Tetragonal Hf4Ta4TeSe3 from first principles

Hf4Ta4TeSe3 was derived from HfTaSe (P4/nmm; itself a constructed crystal) by replacing 25% of the Se by Te in an ordered pattern.

How was it computed?
We optimised the atoms and lattice with plane-wave r2SCAN+D3(BJ) in our DFT code, keeping the symmetry. For comparison we relaxed it with the hybrid HSE06+D3(BJ) (our DFT code) and rVV10 (our DFT code).

Computing times, on virtual CPUs of a shared AMD EPYC server
Method | k-points | One run
r2SCAN+D3(BJ) (our DFT code) | 6×6×6 | 2 min on 1 CPU
r2SCAN+D3(BJ) (VASP) | 6×6×6 | not given
rVV10 (our DFT code) | 6×6×6 | 82 s on 1 CPU
r2SCAN-L (VASP) | 6×6×6 | not given
r2SCAN+SOC (our DFT code) | 6×6×6 | 2 min on 4 CPUs
HSE06+D3(BJ) (our DFT code) | 6×6×6 | 64 s on 12 CPUs
One run is the wall time to compute the 12-atom cell from scratch, at fixed geometry with those k-points, plus any analysis of its bands, orbitals and charges, which differs between methods.

HSE06+D3(BJ) (our DFT code): In tests on layered crystals, this functional made a layer's own lattice about 1% too small, and put the layers about 3% too close. HSE06+D3(BJ) tends to make a metal's bands too wide and its moments too large, so a GGA is often nearer to measurement. The density of states is a broadened average over interpolated bands, and can be 20% or more from the value at the Fermi level itself. The k-mesh alone can make changes of about 3% in the density of states, so its trend here is hardly resolved.

Where are the atoms?
data_Hf4Ta4TeSe3
_symmetry_space_group_name_H-M 'I4mm'
_symmetry_Int_Tables_number 107
_cell_length_a 4.962
_cell_length_b 4.962
_cell_length_c 20.133
_cell_angle_alpha 90
_cell_angle_beta 90
_cell_angle_gamma 90
loop_
_atom_site_label
_atom_site_fract_x
_atom_site_fract_y
_atom_site_fract_z
Te1 0 0 0.0584
Se1 0 0 0.5777
Se2 0 0.5 0.426
Hf1 0 0 0.8733
Hf2 0 0 0.3734
Hf3 0 0.5 0.1311
Ta1 0 0 0.214
Ta2 0 0 0.7167
Ta3 0 0.5 0.2862

What is known of its stability?
Its r2SCAN+D3(BJ) energy of mixing from HfTaSe and HfTaTe in the P4/nmm structure is +3 meV/atom.

What does the calculation predict?
Method | Formation energy (eV/atom) | Volume per atom (Å³) | Density of states within 0.4 eV of E_F (states/eV per atom)
r2SCAN+D3(BJ) | −0.780 | 20.66 | 0.54
HSE06+D3(BJ) | −0.827 | 19.26 | 0.43
rVV10 | −0.613 | 21.67 | 0.62

It has no band gap in r2SCAN+D3(BJ), and the states at the Fermi level are mainly Ta d and Hf d. It has none in HSE06+D3(BJ) either.